Relaxed structures: Pm-3m PrMg(100) on Fm-3m BaS(100)

5 cells of PrMg(100) on 4 of BaS(100), with [02-1] along [011]; the film is strained by +3.3% and +3.3% in the plane and −6.6% along its normal. The learned potential PET-MAD placed the film on the substrate, for up to three pairs of terminations. DFT then relaxed up to 6 Å on each side of the interface, with the rest of the substrate held and the rest of the film rigid, and the same atoms of each slab alone.

The interface (24 Ba, 15 Mg, 15 Pr and 24 S atoms), relaxed in r2SCAN+rVV10:
78
Lattice="9.034 0 0 0 9.034 0 0 0 43.2" pbc="T T F"
S 0.002 0.002 7.348
S 4.519 0.002 7.348
Ba 2.262 2.259 7.342
Ba 6.779 2.259 7.342
S 0.002 4.519 7.348
S 4.519 4.519 7.348
Ba 2.262 6.776 7.342
Ba 6.779 6.776 7.342
Ba 0.004 0.004 10.482
Ba 4.521 0.004 10.482
S 2.26 2.264 10.474
S 6.777 2.264 10.474
Ba 0.004 4.521 10.482
Ba 4.521 4.521 10.482
S 2.26 6.781 10.474
S 6.777 6.781 10.474
S 0 0 13.691
S 4.517 0 13.691
Ba 2.259 2.259 13.691
Ba 6.775 2.259 13.691
S 0 4.517 13.691
S 4.517 4.517 13.691
Ba 2.259 6.775 13.691
Ba 6.775 6.775 13.691
Ba 0 0 16.885
Ba 4.517 0 16.885
S 2.259 2.259 16.885
S 6.775 2.259 16.885
Ba 0 4.517 16.885
Ba 4.517 4.517 16.885
S 2.259 6.775 16.885
S 6.775 6.775 16.885
S 4.517 9.029 20.04
Ba 2.254 2.255 20.075
Ba 6.777 2.258 20.074
S 0 4.513 20.137
S 4.517 4.512 20.107
Ba 2.257 6.766 20.075
Ba 6.78 6.77 20.074
S 0 9.029 20.106
Ba 4.517 9.025 23.122
S 2.239 2.178 23.305
S 6.705 2.268 23.305
Ba 0 4.508 23.274
Ba 4.517 4.506 23.252
S 2.33 6.747 23.306
S 6.794 6.837 23.305
Ba 0 9.025 23.251
Pr 2.086 1.504 26.123
Pr 6.04 2.418 26.123
Pr 3.003 6.59 26.122
Pr 6.95 7.502 26.122
Pr 0.006 4.491 26.875
Mg 4.521 9.018 27.994
Mg 8.273 1.444 28.181
Mg 3.059 3.739 28.179
Mg 5.988 5.263 28.181
Mg 0.763 7.548 28.181
Pr 0.002 4.497 30.041
Pr 1.944 0.984 30.055
Pr 5.522 2.559 30.057
Pr 3.518 6.44 30.057
Pr 7.096 8.014 30.059
Mg 8.133 1.789 31.915
Mg 2.713 3.595 31.915
Mg 6.327 5.402 31.915
Mg 0.906 7.209 31.915
Mg 4.52 9.016 31.915
Pr 1.811 0.884 33.832
Pr 5.425 2.691 33.832
Pr 0.005 4.498 33.832
Pr 3.618 6.305 33.832
Pr 7.232 8.112 33.832
Mg 8.14 1.784 35.747
Mg 2.72 3.591 35.747
Mg 6.333 5.398 35.747
Mg 0.913 7.205 35.747
Mg 4.527 9.011 35.747

The strained slab of Pm-3m PrMg(100) alone (15 Mg and 15 Pr atoms), relaxed in r2SCAN+rVV10:
30
Lattice="9.034 0 0 0 9.034 0 0 0 22.4" pbc="T T F"
Pr 1.813 0.874 6.528
Pr 5.426 2.681 6.528
Pr 0.006 4.488 6.528
Pr 3.619 6.295 6.528
Pr 7.233 8.101 6.528
Mg 8.136 1.781 8.302
Mg 2.716 3.588 8.302
Mg 6.33 5.394 8.302
Mg 0.909 7.201 8.302
Mg 4.523 9.008 8.302
Pr 1.809 0.879 10.162
Pr 5.423 2.685 10.162
Pr 0.002 4.492 10.162
Pr 3.616 6.299 10.162
Pr 7.229 8.106 10.162
Mg 8.135 1.783 12.04
Mg 2.715 3.59 12.04
Mg 6.328 5.396 12.04
Mg 0.908 7.203 12.04
Mg 4.521 9.01 12.04
Pr 1.813 0.878 13.957
Pr 5.426 2.685 13.957
Pr 0.006 4.492 13.957
Pr 3.62 6.299 13.957
Pr 7.233 8.106 13.957
Mg 8.142 1.778 15.872
Mg 2.721 3.585 15.872
Mg 6.335 5.392 15.872
Mg 0.915 7.199 15.872
Mg 4.528 9.005 15.872

The interface (24 Ba, 15 Mg, 15 Pr and 24 S atoms), relaxed in r2SCAN+rVV10:
78
Lattice="9.034 0 0 0 9.034 0 0 0 43.2" pbc="T T F"
S 0.002 0.002 7.594
S 4.519 0.002 7.594
Ba 2.262 2.259 7.588
Ba 6.779 2.259 7.588
S 0.002 4.519 7.594
S 4.519 4.519 7.594
Ba 2.262 6.776 7.588
Ba 6.779 6.776 7.588
Ba 0.004 0.004 10.728
Ba 4.521 0.004 10.728
S 2.26 2.264 10.719
S 6.777 2.264 10.719
Ba 0.004 4.521 10.728
Ba 4.521 4.521 10.728
S 2.26 6.781 10.719
S 6.777 6.781 10.719
S 0 0 13.936
S 4.517 0 13.936
Ba 2.259 2.259 13.936
Ba 6.775 2.259 13.936
S 0 4.517 13.936
S 4.517 4.517 13.936
Ba 2.259 6.775 13.936
Ba 6.775 6.775 13.936
Ba 0 0 17.13
Ba 4.517 0 17.13
S 2.259 2.259 17.13
S 6.775 2.259 17.13
Ba 0 4.517 17.13
Ba 4.517 4.517 17.13
S 2.259 6.775 17.13
S 6.775 6.775 17.13
S 4.515 -0.001 20.346
S 9.033 -0.001 20.341
Ba 2.262 2.254 20.309
Ba 6.768 2.255 20.302
S 9.032 4.516 20.328
Ba 2.264 6.777 20.303
Ba 6.769 6.779 20.308
S 4.516 4.517 20.35
S 6.705 2.288 23.433
S 2.323 6.745 23.435
Ba 9.032 0 23.518
S 2.228 2.192 23.451
Ba 4.515 4.518 23.545
Ba 9.031 4.517 23.485
S 6.802 6.843 23.451
Ba 4.514 -0.001 23.561
Mg 6.481 2.551 25.938
Mg 2.543 6.478 25.94
Mg 1.936 1.92 25.96
Mg 7.086 7.117 25.96
Mg 9.023 4.517 26.869
Pr 4.508 0.002 28.051
Pr 8.305 1.682 28.43
Pr 2.816 3.799 28.437
Pr 6.195 5.236 28.434
Pr 0.715 7.349 28.432
Mg 1.959 0.937 30.233
Mg 5.442 2.545 30.236
Mg 9.021 4.516 30.174
Mg 3.573 6.488 30.237
Mg 7.054 8.096 30.23
Pr 4.505 0 32.086
Pr 8.119 1.806 32.086
Pr 2.699 3.613 32.086
Pr 6.312 5.42 32.086
Pr 0.892 7.227 32.086
Mg 1.8 0.903 33.946
Mg 5.414 2.71 33.946
Mg 9.027 4.516 33.946
Mg 3.607 6.323 33.946
Mg 7.221 8.13 33.946
Pr 8.124 1.802 35.709
Pr 2.704 3.608 35.709
Pr 6.317 5.415 35.709
Pr 0.897 7.222 35.709
Pr 4.511 9.029 35.709

The strained slab of Pm-3m PrMg(100) alone (15 Mg and 15 Pr atoms), relaxed in r2SCAN+rVV10:
30
Lattice="9.034 0 0 0 9.034 0 0 0 22.4" pbc="T T F"
Mg 1.8 0.866 6.535
Mg 5.432 2.724 6.533
Mg 9.024 4.547 6.544
Mg 3.595 6.318 6.545
Mg 7.259 8.106 6.54
Pr 4.518 0.003 8.442
Pr 8.129 1.809 8.444
Pr 2.705 3.602 8.444
Pr 6.314 5.421 8.456
Pr 0.905 7.225 8.464
Mg 1.805 0.905 10.359
Mg 5.418 2.709 10.356
Mg 9.03 4.516 10.356
Mg 3.611 6.325 10.355
Mg 7.221 8.133 10.359
Pr 4.51 0.002 12.244
Pr 8.124 1.809 12.244
Pr 2.703 3.615 12.244
Pr 6.317 5.422 12.244
Pr 0.896 7.229 12.244
Mg 1.805 0.905 14.105
Mg 5.419 2.712 14.105
Mg 9.032 4.519 14.105
Mg 3.612 6.325 14.105
Mg 7.225 8.132 14.105
Pr 8.129 1.804 15.867
Pr 2.708 3.611 15.867
Pr 6.322 5.417 15.867
Pr 0.902 7.224 15.867
Pr 4.515 9.031 15.867
